Computed properties of RbAgWO4 (I-4)

RbAgWO4 was derived from RbLiWO4 (I-4; itself a constructed crystal) by replacing Li by Ag.

We optimised the atoms and lattice with plane-wave PBEsol in VASP, keeping the symmetry. We then ran the hybrid HSE06 (VASP) on the result. For comparison we relaxed it with the machine-learned potential CHGNet 0.3.0.

Computing times, on virtual CPUs of a shared AMD EPYC server
Method | k-points | One run
PBEsol (VASP) | 6×6×6 | 56 s on 1 CPU
r2SCAN (VASP) | 6×6×6 | 5.3 min on 2 CPUs
OFR2 (VASP) | 6×6×6 | 1.7 min on 2 CPUs
DD-RSH-CAM (VASP) | 3×3×3 | 3.3 min on 8 CPUs
HSE06 (VASP) | 3×3×3 | 2.9 min on 8 CPUs
HSE06+BSE (VASP) | 6×6×6 | 27 min on 16 CPUs
CHGNet 0.3.0 | n/a | under 1 s on 1 CPU
One run is the wall time to compute the 7-atom cell from scratch, at fixed geometry with those k-points, plus any analysis of its bands, orbitals and charges, which differs between methods. One run of DD-RSH-CAM (VASP) leaves out the run for its permittivity. Semilocal runs correct the energies, forces and stresses of HSE06 (VASP) for a coarse k-mesh, and a single run's time leaves them out. The time of a method with +BSE in its name includes its semilocal bands and screening, but not the run whose gap it borrows.

Spin-orbit coupling is left out of the properties listed below, though the crystal holds W. The HSE06 k-mesh is coarse, which can put its gap about 0.05 eV off.

Property | Method and value
Band gap (eV) | PBEsol gives 2.44, HSE06 gives 4.03
Formation energy (eV/atom) | PBEsol gives −1.710
Volume per atom (Å³) | PBEsol gives 19.76, CHGNet 0.3.0 gives 21.41
Mean static permittivity | PBEsol gives 8.6
Bulk modulus (GPa) | PBEsol gives 17
Harmonic-mean electron mass (m_e) | PBEsol gives 0.757, HSE06 gives 0.726

In PBEsol the gap is indirect; the valence edge is mainly Ag d and O p; the conduction edge is mainly Ag s and O s. The hybrid DD-RSH-CAM in the program VASP disagrees on the band gap, giving 6.02 eV. LDA in the program GPAW disagrees on the volume per atom, giving 18.07 Å³. Excitons were added by the Bethe-Salpeter equation (HSE06+BSE, in VASP), on r2SCAN bands moved rigidly to the gap of HSE06. In tests, such excitons' binding energies lay 10 to 90% above those of published calculations. The ions are held still. In a polar crystal their screening weakens the real binding, at times severalfold if it is well under 1 eV. The equation's k-mesh and limited bands can put its refractive index 5% off, or 10% near the absorption edge. HSE06's gap is often 1 to 3 eV too narrow in a wide-gap crystal, and about 1 eV in a thin film, which puts the excitons too low by as much, and an index up to 15% too high. In HSE06+BSE, the lowest direct exciton's binding energy is 1.25 eV, the lowest bright exciton's energy is 3.07 eV and the mean refractive index at 589 nm is 1.91. The binding energy counts from the smallest direct gap, and that exciton is bright.

At 0 K, PBEsol finds no imaginary vibration at the zone centre, though CHGNet 0.3.0 finds it unstable, with imaginary vibration at the zone centre (down to 42i cm⁻¹).

The crystal is tetragonal (I-4). Its primitive cell in POSCAR format:
RbAgWO4
1.0
-3.0154 3.0154 3.8028
3.0154 -3.0154 3.8028
3.0154 3.0154 -3.8028
Ag O Rb W
1 4 1 1
Direct
0.25 0.75 0.5
0.8264 0.485 0.0372
0.2108 0.1736 0.6586
0.4478 0.7892 0.9628
0.515 0.5522 0.3414
0 0 0
0.5 0.5 0

Rb has 8 O at 3.00 to 3.12 Å; Ag has 4 O at 2.26 Å; W has 4 O at 1.80 Å.